Crystal record: Nb10Si6C (P-31m)

The starting structure is a guess, made by putting other elements into another crystal's structure, and relaxing or resizing it with learned potentials.

Structure relaxed by r2SCAN in the program VASP. Relaxed separately: the machine-learned potential PET-OMat-S.

Computing times, on virtual CPUs of a shared Intel Xeon server
Method | k-points | One run
r2SCAN (VASP) | 5×5×6 | not given
r2SCAN (GPAW) | 5×5×6 | 6.4 min on 8 CPUs
revTPSS (VASP) | 5×5×6 | not given
PET-OMat-S | n/a | under 1 s on 1 CPU
One run is the wall time to compute the 17-atom cell from scratch, at fixed geometry with those k-points, plus any analysis of its bands, orbitals and charges, which differs between methods.

The formation energy's elemental references include diamond-cubic C. The density of states is a broadened average over interpolated bands, and can be 20% or more from the value at the Fermi level itself.

The crystal is trigonal (P-31m). Its primitive cell in fractional coordinates:
a, b, c = 7.563, 7.563, 5.246 Å; α, β, γ = 90°, 90°, 120°
C 0 0 0
Si 0.3997 0 0.741
Si 0.6003 0 0.259
Si 0 0.3997 0.741
Si 0 0.6003 0.259
Si 0.6003 0.6003 0.741
Si 0.3997 0.3997 0.259
Nb 0.3333 0.6667 0
Nb 0.6667 0.3333 0
Nb 0.3333 0.6667 0.5
Nb 0.6667 0.3333 0.5
Nb 0.2411 0 0.2445
Nb 0.7589 0 0.7555
Nb 0 0.2411 0.2445
Nb 0 0.7589 0.7555
Nb 0.7589 0.7589 0.2445
Nb 0.2411 0.2411 0.7555

Method | Formation energy (eV/atom) | Volume per atom (Å³) | Bulk modulus (GPa) | Density of states within 0.4 eV of E_F (states/eV per atom)
r2SCAN | −0.756 | 15.29 | n/a | 0.45
PET-OMat-S | −0.669 | 15.61 | 187 | n/a

It has no band gap in r2SCAN, and the states at the Fermi level are mainly Nb d.

At 0 K, PET-OMat-S finds no imaginary vibration in a supercell of 34 atoms.